Relaxed structures: Fm-3m SrF2(111) on P-3m1 BaMg2Sb2(0001)

4 cells of SrF2(111) on 3 of BaMg2Sb2(0001), with [1-10] along [1-100]; the film is strained by +1.3% and +1.3% in the plane and −1.1% along its normal. The learned potential PET-MAD placed the film on the substrate, for up to three pairs of terminations. DFT then relaxed up to 6 Å on each side of the interface, with the rest of the substrate held and the rest of the film rigid, and the same atoms of each slab alone.

The interface (9 Ba, 48 F, 18 Mg, 18 Sb and 24 Sr atoms), relaxed in r2SCAN+rVV10:
117
Lattice="0 8.2721 0 -7.1638 -4.136 0 0 0 56" pbc="T T F"
Mg -4.78 -2.755 6.891
Mg -2.392 1.381 6.891
Mg -0.004 5.517 6.891
Sb -2.39 -1.378 7.424
Sb -4.778 2.758 7.424
Sb -0.002 2.758 7.424
Ba -7.162 -4.133 9.729
Ba -4.774 0.003 9.729
Ba -2.387 4.139 9.729
Sb -4.776 -2.757 11.911
Sb -2.388 1.379 11.911
Sb 0 5.515 11.911
Mg -2.388 -1.379 12.789
Mg -4.776 2.757 12.789
Mg 0 2.757 12.789
Mg -4.776 -2.757 14.807
Mg -2.388 1.379 14.807
Mg 0 5.515 14.807
Sb -2.388 -1.379 15.685
Sb -4.776 2.757 15.685
Sb 0 2.757 15.685
Ba -4.776 0 17.872
Ba 0 0 17.872
Ba -2.388 4.136 17.872
Sb -4.776 -2.757 20.06
Sb -2.388 1.379 20.06
Sb 0 5.515 20.06
Mg -2.388 -1.379 20.938
Mg -4.776 2.757 20.938
Mg 0 2.757 20.938
Mg -4.776 -2.757 22.956
Mg -2.388 1.379 22.956
Mg 0 5.515 22.956
Sb -2.388 -1.379 23.833
Sb -4.776 2.757 23.833
Sb 0 2.757 23.833
Ba -4.839 0.028 26.022
Ba -7.154 4.071 26.022
Ba -2.334 4.177 26.021
Sb -4.774 -2.753 28.024
Sb -2.389 1.379 28.034
Sb -0.003 5.519 28.926
Mg -2.629 -1.225 29.008
Mg -0.01 2.474 29.005
Mg -4.524 2.895 29.005
F -7.149 -2.423 30.828
F -3.305 -0.862 30.829
F -3.877 3.297 30.827
Sr -2.389 1.385 31.715
Sr -5.938 -0.575 31.968
Sr -6.08 3.428 31.969
Sr -2.311 5.44 31.971
F -4.776 -2.751 32.638
F -1.258 -0.501 32.617
F -4.587 1.348 32.617
F -1.32 3.308 32.616
F 0 5.521 32.703
F -2.389 1.386 34.336
F -5.947 -0.723 34.361
F -5.947 3.495 34.361
F -2.436 5.522 34.362
Sr -1.197 -0.685 35.125
Sr -4.779 1.39 35.124
Sr -1.19 3.455 35.125
Sr -4.777 -2.75 35.175
F -3.583 -0.682 35.942
F -0.001 1.386 35.942
F -3.583 3.454 35.942
F -0.001 5.522 35.942
F -4.778 -2.748 37.624
F -1.196 -0.68 37.624
F -4.778 1.388 37.624
F -1.196 3.456 37.624
Sr -3.583 -0.681 38.432
Sr -0.001 1.387 38.432
Sr -3.583 3.455 38.432
Sr -0.001 5.523 38.432
F -5.971 -0.682 39.239
F -2.389 1.386 39.239
F -5.971 3.454 39.239
F -2.389 5.522 39.239
F -3.584 -0.68 40.921
F -0.002 1.388 40.921
F -3.584 3.456 40.921
F -0.002 5.524 40.921
Sr -5.971 -0.681 41.729
Sr -2.389 1.387 41.729
Sr -5.971 3.455 41.729
Sr -2.389 5.523 41.729
F -4.777 -2.75 42.536
F -1.195 -0.682 42.536
F -4.777 1.386 42.536
F -1.195 3.454 42.536
F -5.972 -0.68 44.218
F -2.39 1.388 44.218
F -5.972 3.456 44.218
F -2.39 5.524 44.218
Sr -4.78 -2.748 45.029
Sr -1.198 -0.68 45.029
Sr -4.78 1.388 45.029
Sr -1.198 3.456 45.029
F -3.582 -0.68 45.845
F 0 1.388 45.845
F -3.582 3.456 45.845
F 0 5.524 45.845
F -4.775 -2.748 47.493
F -1.193 -0.68 47.493
F -4.775 1.388 47.493
F -1.193 3.456 47.493
Sr -3.581 -0.681 48.307
Sr 0.001 1.387 48.307
Sr -3.581 3.455 48.307
Sr 0.001 5.523 48.307
F -5.967 -0.678 49.091
F -2.385 1.39 49.091
F -5.967 3.458 49.091
F -2.385 5.526 49.091

The strained slab of Fm-3m SrF2(111) alone (48 F and 24 Sr atoms), relaxed in r2SCAN+rVV10:
72
Lattice="0 8.2721 0 -7.1638 -4.136 0 0 0 32" pbc="T T F"
F -3.586 -0.676 6.987
F -0.003 1.391 6.987
F -3.586 3.459 6.987
F -0.005 5.527 6.986
Sr -5.976 -0.676 7.774
Sr -2.392 1.393 7.774
Sr -5.974 3.46 7.773
Sr -2.393 5.529 7.774
F -4.78 -2.744 8.59
F -1.197 -0.675 8.588
F -4.779 1.392 8.589
F -1.197 3.46 8.589
F -5.974 -0.674 10.235
F -2.393 1.394 10.234
F -5.974 3.461 10.235
F -2.392 5.53 10.234
Sr -4.78 -2.742 11.053
Sr -1.198 -0.673 11.054
Sr -4.78 1.395 11.054
Sr -1.198 3.462 11.054
F -3.586 -0.674 11.864
F -0.004 1.394 11.864
F -3.586 3.462 11.864
F -0.004 5.53 11.864
F -4.78 -2.74 13.546
F -1.199 -0.672 13.546
F -4.78 1.396 13.546
F -1.199 3.464 13.546
Sr -3.586 -0.673 14.354
Sr -0.004 1.395 14.354
Sr -3.586 3.463 14.354
Sr -0.004 5.531 14.354
F -5.973 -0.674 15.162
F -2.392 1.394 15.162
F -5.973 3.462 15.162
F -2.392 5.53 15.162
F -3.587 -0.672 16.844
F -0.005 1.396 16.844
F -3.587 3.464 16.844
F -0.005 5.532 16.844
Sr -5.974 -0.673 17.651
Sr -2.392 1.395 17.651
Sr -5.974 3.463 17.651
Sr -2.392 5.531 17.651
F -4.78 -2.742 18.459
F -1.198 -0.674 18.459
F -4.78 1.394 18.459
F -1.198 3.462 18.459
F -5.974 -0.672 20.141
F -2.393 1.396 20.141
F -5.974 3.464 20.141
F -2.393 5.532 20.141
Sr -4.783 -2.74 20.951
Sr -1.201 -0.672 20.951
Sr -4.783 1.396 20.951
Sr -1.201 3.464 20.951
F -3.585 -0.672 21.768
F -0.003 1.396 21.768
F -3.585 3.464 21.768
F -0.003 5.532 21.768
F -4.778 -2.74 23.416
F -1.196 -0.672 23.416
F -4.778 1.396 23.416
F -1.196 3.464 23.416
Sr -3.584 -0.673 24.229
Sr -0.002 1.395 24.229
Sr -3.584 3.463 24.229
Sr -0.002 5.532 24.229
F -5.97 -0.67 25.014
F -2.388 1.398 25.014
F -5.97 3.466 25.014
F -2.388 5.534 25.014
